Relaxed point defects in Ti2SiC (P63/mmc)

Each is one defect in a periodic cell, named by the atoms that it adds and removes. Nearby atoms may have rearranged, and its site needn't be the most stable one. Unless it was free, the lattice is the bulk crystal's, which may come from another functional.

One Ti vacancy (C24Si24Ti47), relaxed in r2SCAN:
95
Lattice="-9.1368 -5.2751 0 9.1368 -5.2751 0 0 0 12.8047" pbc="T T T"
C -1.529 -7.909 0.013
C 1.529 -7.909 0.013
C 0 -0.007 0.013
Ti -3.051 -7.031 1.182
Ti 0 -7.031 1.176
Ti 3.051 -7.031 1.182
Ti -7.611 -4.397 1.176
Ti -4.57 -4.394 1.169
Ti -1.524 -4.399 1.169
Ti 1.524 -4.399 1.169
Ti 4.57 -4.394 1.169
Ti 7.611 -4.397 1.176
Ti -3.043 -1.758 1.169
Ti 0 -1.764 1.182
Ti 3.043 -1.758 1.169
Si -3.031 -8.797 3.208
Si 0 -8.792 3.208
Si 3.031 -8.797 3.208
Si -1.511 -6.164 3.208
Si 1.511 -6.164 3.208
Si -7.617 -6.139 3.208
Si -4.609 -6.131 3.201
Si 4.609 -6.131 3.201
Si 7.617 -6.139 3.208
Si 0 -3.564 3.201
Si -3.046 -3.517 3.204
Si 3.046 -3.517 3.204
Ti -3.073 -7.018 5.208
Ti 3.073 -7.018 5.208
Ti -4.58 -4.385 5.237
Ti -1.526 -4.412 5.237
Ti 1.526 -4.412 5.237
Ti 4.58 -4.385 5.237
Ti -3.03 -1.754 5.237
Ti 0 -1.79 5.208
Ti 3.03 -1.754 5.237
Ti -1.489 -9.651 5.274
Ti 1.489 -9.651 5.274
Ti 0 -7.073 5.274
C -4.573 -7.907 6.408
C -1.579 -7.88 6.362
C 1.579 -7.88 6.362
C 4.573 -7.907 6.408
C -6.113 -5.263 6.419
C -3.053 -5.274 6.408
C 0 -5.3 6.419
C 3.053 -5.274 6.408
C 6.113 -5.263 6.419
C -1.52 -2.644 6.408
C 1.52 -2.644 6.408
C 0 -0.064 6.362
Ti -3.002 -8.777 7.564
Ti 3.002 -8.777 7.564
Ti -1.514 -6.2 7.564
Ti 1.514 -6.2 7.564
Ti -7.649 -6.124 7.564
Ti -4.578 -6.149 7.578
Ti 4.578 -6.149 7.578
Ti 7.649 -6.124 7.564
Ti -3.046 -3.517 7.577
Ti 0 -3.527 7.578
Ti 3.046 -3.517 7.577
Si -1.39 -9.594 9.566
Si 1.39 -9.594 9.566
Si 0 -7.187 9.566
Si -3.011 -7.053 9.596
Si 3.011 -7.053 9.596
Si -4.579 -4.39 9.606
Si -1.523 -4.408 9.606
Si 1.523 -4.408 9.606
Si 4.579 -4.39 9.606
Si -3.035 -1.753 9.606
Si 3.035 -1.753 9.606
Si 0 -1.719 9.596
Ti -3.037 -8.794 11.633
Ti 3.037 -8.794 11.633
Ti -4.567 -6.155 11.624
Ti -1.516 -6.161 11.633
Ti 1.516 -6.161 11.633
Ti 4.567 -6.155 11.624
Ti -7.616 -6.146 11.633
Ti 7.616 -6.146 11.633
Ti -3.046 -3.517 11.633
Ti 0 -3.515 11.624
Ti 3.046 -3.517 11.633
Ti 0 -8.792 11.664
C -4.567 -7.912 12.8
C 4.567 -7.912 12.8
C -6.091 -5.275 12.8
C -3.046 -5.277 12.8
C 0 -5.275 12.8
C 3.046 -5.277 12.8
C 6.091 -5.275 12.8
C -1.521 -2.637 12.8
C 1.521 -2.637 12.8
